Relaxed structures from a DFT study of the gas-phase reaction Hf(MeCp)2(CH3)2 + cyclo[NHSiH2NHSiH2] → Hf(cyclo[NSiH2NHSiH2])(MeCp)(CH3)2 + MeCpH; second reactant: a molecular model of a silazane ring of two Si, surface modeled: silicon nitride, MeCpH: 1-methylcyclopentadiene

They can include metastable forms and fragments. Learned potentials proposed many of the starting structures.

A free molecule (8 C, 18 H, 1 Hf, 2 N and 2 Si atoms, singlet), relaxed in ωB97X-D3(BJ):
31
pbc="F F F"
Hf -0.188 0.07 0.903
C -1.176 1.297 2.488
H -1.519 0.711 3.359
H -0.446 2.043 2.858
H -2.048 1.865 2.115
C 1.758 -0.569 1.794
H 1.611 -1.179 2.704
H 2.409 -1.149 1.117
H 2.321 0.334 2.1
C 0.126 -1.82 -1.984
H -0.008 -0.94 -2.629
H -0.139 -2.714 -2.571
H 1.193 -1.893 -1.726
C -0.729 -1.721 -0.75
C -0.503 -2.384 0.488
H 0.328 -3.055 0.704
C -1.536 -2.017 1.389
H -1.627 -2.341 2.427
C -2.402 -1.119 0.722
H -3.283 -0.641 1.149
C -1.904 -0.937 -0.597
H -2.338 -0.296 -1.367
N 0.454 1.377 -0.516
Si -0.084 2.272 -1.9
H -0.831 3.521 -1.59
H -0.935 1.487 -2.84
N 1.563 2.484 -2.386
H 2.02 2.99 -3.122
Si 2.114 1.604 -0.998
H 2.951 2.378 -0.042
H 2.848 0.344 -1.301
